Relaxed surfaces of CsGaSBr2 (P-1)

Miller indices refer to the conventional cell with roughly a = 7.4 Å, b = 7.8 Å, c = 8.0 Å, alpha = 91.1°, beta = 101.4°, gamma = 117.2°. A slab's termination, or an adsorbate's site, needn't be the most stable one. Unless it was free, the lattice is the bulk crystal's, which may come from another functional.

A (010) slab (8 Br, 4 Cs, 4 Ga and 4 S atoms), relaxed in r2SCAN:
20
Lattice="7.1241 0 0 1.5299 7.585 0 0 0 26.9389" pbc="T T F"
Br 1.974 7.538 8.352
Cs 4.886 2.541 8.473
Br 5.537 6.356 8.464
S 1.216 3.716 8.635
Ga 7.749 5.82 9.232
Ga 1.186 3.54 10.876
S 7.741 5.631 11.494
Br 6.93 1.854 11.813
Br 3.348 2.977 11.775
Cs 4.105 6.756 11.924
Cs 1.198 3.405 15.015
Br 3.967 0.722 15.126
Br 1.955 7.184 15.164
S 4.686 4.529 15.445
Ga 4.116 6.621 16.063
Ga 4.678 4.34 17.707
S 4.086 6.444 18.304
Cs 6.011 0.035 18.466
Br 6.889 3.805 18.475
Br 3.328 2.623 18.587

A (001) slab (8 Br, 4 Cs, 4 Ga and 4 S atoms), relaxed in r2SCAN:
20
Lattice="7.1241 0 0 -3.4918 6.7978 0 0 0 30.0143" pbc="T T F"
Br 0.289 4.995 8.136
Br 3.888 4.939 9.438
Cs 6.11 1.658 9.54
Ga -1.021 5.668 9.968
S 2.564 1.073 10.474
S -0.42 4.735 11.954
Ga 3.103 0.128 12.46
Br 5.29 0.861 13.142
Cs 3.206 4.191 13.085
Br 1.746 0.864 14.253
Br -1.173 4.018 15.761
Cs 4.491 0.691 16.93
Br 2.406 4.021 16.872
Ga 4.594 4.754 17.554
S 0.992 0.147 18.06
S 5.133 3.809 19.54
Ga -1.899 6.012 20.046
Cs 1.587 3.224 20.474
Br 0.316 6.741 20.577
Br -3.209 6.685 21.878

A (1-10) slab (12 Br, 6 Cs, 6 Ga and 6 S atoms), relaxed in r2SCAN:
30
Lattice="7.7377 0 0 1.5598 7.5479 0 0 0 32.4687" pbc="T T F"
Br 1.852 1.103 8.229
Cs 5.798 1.309 8.558
Br 7.59 4.793 8.69
S 3.759 4.842 9.027
Ga 3.53 6.909 9.872
Ga 5.716 5.103 10.109
S 5.466 7.138 11.048
Br 1.629 7.316 11.232
Cs 2.018 3.028 11.638
Br 5.971 3.375 11.764
Br 2.097 5.475 14.449
Cs 5.98 5.797 14.602
Br 6.323 1.519 15.027
S 2.46 1.709 15.208
Ga 2.224 3.756 16.122
Ga 4.407 1.929 16.347
S 4.171 3.975 17.26
Br 8.046 4.165 17.442
Cs 2.211 7.435 17.867
Br 4.535 0.209 18.019
Br 0.661 2.309 20.704
Cs 4.613 2.656 20.831
Br 6.562 5.916 21.237
S 2.725 6.094 21.421
Ga 0.915 0.581 22.359
Ga 4.661 6.323 22.596
S 2.872 0.842 23.441
Br 6.779 0.891 23.779
Cs 8.572 4.375 23.911
Br 4.779 4.581 24.24

A (1-20) slab (12 Br, 6 Cs, 6 Ga and 6 S atoms), relaxed in r2SCAN:
30
Lattice="7.7377 0 0 2.9684 12.3734 0 0 0 27.3886" pbc="T T F"
Br 9.327 9.028 8.157
S 5.445 9.042 8.44
Ga 7.397 8.54 9.434
Cs 6.158 0.034 9.925
Br 2.268 0.292 9.857
Br 7.564 6.203 9.972
Cs 3.594 6.433 9.998
Ga 5.326 10.302 10.286
S 7.243 9.755 11.349
Br 3.415 9.956 11.676
Br 7.686 3.006 11.919
S 3.821 3.275 12.231
Ga 5.756 2.709 13.253
Cs 2.016 0.342 13.689
Br 5.826 0.349 13.706
Br 3.623 6.832 13.683
Cs 7.432 6.839 13.7
Ga 3.693 4.472 14.136
S 5.627 3.906 15.158
Br 1.763 4.175 15.469
Br 9.002 9.599 15.712
S 5.174 9.799 16.039
Ga 7.091 9.252 17.103
Cs 5.854 0.748 17.391
Br 1.885 0.978 17.417
Br 7.18 6.889 17.532
Cs 3.29 7.147 17.463
Ga 5.02 11.014 17.954
S 6.972 10.512 18.948
Br 3.09 10.526 19.231
